Relaxed structures from a DFT study of F on O's site next to interstitial H in MgO (Fm-3m)

They can include metastable forms and reference structures, such as a clean host or a free molecule. Learned potentials proposed many of the starting structures, and made any amorphous part.

A periodic cell (FHMg80O79), relaxed in r2SCAN:
161
Lattice="4.2038 8.4076 -8.4076 8.4076 8.4076 4.2038 8.4076 -8.4076 4.2038" pbc="T T T"
Mg 4.224 6.443 -6.328
O 6.375 6.376 -6.304
Mg 6.332 8.431 -6.309
O 8.414 12.613 -6.301
O 8.399 2.105 -4.204
Mg 10.505 2.104 -4.202
O 12.606 2.107 -4.202
O 6.278 4.2 -4.232
Mg 8.412 4.203 -4.194
O 10.503 4.203 -4.194
Mg 12.603 4.205 -4.196
O 4.198 6.28 -4.232
Mg 6.302 6.305 -4.218
O 8.409 6.3 -4.201
Mg 10.509 6.305 -4.201
O 12.611 6.307 -4.197
O 6.297 8.411 -4.203
Mg 8.405 8.406 -4.202
O 10.512 8.398 -4.208
Mg 12.609 8.406 -4.2
O 8.398 10.512 -4.21
Mg 10.504 10.504 -4.188
O 12.611 10.539 -4.177
O 10.539 12.61 -4.178
Mg 4.16 4.162 -4.115
F 13.05 13.051 -2.541
Mg 6.308 -0.003 -2.098
O 8.413 -0.004 -2.101
Mg 10.501 0.009 -2.102
O 12.611 0.033 -2.105
O 2.094 2.098 -2.087
Mg 4.201 2.074 -2.075
O 6.314 2.101 -2.09
Mg 8.404 2.101 -2.101
O 10.504 2.105 -2.101
Mg 12.61 2.11 -2.103
O 14.715 2.109 -2.103
O 4.195 4.198 -2.083
Mg 6.3 4.199 -2.1
O 8.398 4.202 -2.105
Mg 10.507 4.204 -2.1
O 12.611 4.204 -2.1
Mg 14.715 4.205 -2.101
O 6.29 6.294 -2.11
Mg 8.395 6.3 -2.104
O 10.504 6.298 -2.1
Mg 12.611 6.302 -2.098
O 14.716 6.305 -2.099
Mg 16.816 6.306 -2.1
Mg 6.296 8.397 -2.104
O 8.377 8.38 -2.104
Mg 10.481 8.381 -2.098
O 12.608 8.389 -2.095
Mg 14.713 8.405 -2.096
O 16.809 8.41 -2.1
O 10.411 10.412 -2.119
Mg 12.57 10.421 -2.059
Mg 8.38 10.482 -2.1
O 14.688 10.538 -2.098
Mg 10.422 12.57 -2.061
Mg 14.849 12.633 -2.123
H 11.958 11.959 -1.448
Mg 6.309 -2.096 0
O 8.399 -2.092 0.002
Mg 10.501 -2.115 0.008
O 2.107 0.013 -0.002
Mg 4.21 -0.002 0.004
O 6.313 0.005 0.005
Mg 8.408 -0.001 0.002
O 10.511 -0.005 -0.003
Mg 12.609 0.009 0.006
Mg 2.1 2.103 0.002
O 4.208 2.104 0.008
Mg 6.309 2.102 0.003
O 8.411 2.101 0
Mg 10.509 2.101 -0.002
O 12.609 2.103 -0.001
Mg 14.711 2.103 -0.002
Mg 4.201 4.203 0.004
O 6.303 4.204 -0.001
Mg 8.406 4.205 -0.008
O 10.511 4.203 -0.007
Mg 12.618 4.204 -0.005
O 14.718 4.204 -0.005
Mg 16.816 4.201 0
Mg 6.299 6.304 -0.003
O 8.4 6.303 -0.007
Mg 10.508 6.305 -0.001
O 12.615 6.3 0
Mg 14.719 6.302 0.001
O 16.826 6.3 0.004
Mg 18.931 6.306 0
Mg 8.402 8.41 -0.004
O 10.501 8.394 0.004
Mg 12.61 8.381 0.028
O 14.724 8.395 0.001
Mg 16.815 8.405 0.002
O 18.91 8.413 0.003
Mg 10.512 10.513 -0.004
Mg 14.699 10.501 0.008
O 10.411 -4.185 0.098
O 12.63 10.412 0.098
O 4.234 -4.202 2.102
Mg 6.306 -4.203 2.11
O 8.38 -4.201 2.13
Mg 10.479 -4.206 2.13
Mg 4.227 -2.075 2.101
O 6.31 -2.097 2.105
Mg 8.405 -2.099 2.108
O 10.507 -2.092 2.116
Mg 12.603 -2.104 2.105
O 4.224 0.02 2.104
Mg 6.312 0.007 2.106
O 8.41 0.007 2.109
Mg 10.508 0.001 2.105
O 12.606 -0.006 2.098
Mg 4.211 2.107 2.105
O 6.316 2.111 2.109
Mg 8.411 2.097 2.094
O 10.508 2.098 2.096
Mg 12.612 2.1 2.101
O 14.705 2.096 2.101
Mg 6.3 4.206 2.093
O 8.412 4.207 2.069
Mg 10.538 4.207 2.079
O 12.632 4.202 2.083
Mg 14.716 4.202 2.097
O 16.798 4.199 2.105
O 6.3 6.304 2.097
Mg 8.41 6.334 2.078
O 10.515 6.308 2.089
Mg 12.618 6.303 2.105
O 14.721 6.304 2.101
Mg 16.815 6.305 2.104
O 18.945 6.281 2.104
O 8.401 8.424 2.085
Mg 10.51 8.41 2.1
O 12.617 8.384 2.127
Mg 8.43 4.226 4.066
O 10.58 4.202 4.134
O 8.405 6.376 4.134
O 10.506 -4.202 4.213
Mg 10.507 -2.099 4.21
O 12.606 -2.102 4.206
O 10.505 0.009 4.212
Mg 12.607 -0.001 4.205
O 14.703 -0.006 4.203
Mg 10.51 2.116 4.205
O 12.614 2.096 4.206
Mg 14.709 2.095 4.206
O 16.797 2.097 4.208
Mg 12.634 4.206 4.179
O 14.712 4.203 4.204
Mg 16.789 4.202 4.231
Mg 10.518 6.314 4.196
O 12.628 6.308 4.203
Mg 14.71 0 6.304
Mg 12.618 2.093 6.308
O 14.706 2.099 6.31
Mg 16.811 2.104 6.303
Mg 16.817 0.024 8.38
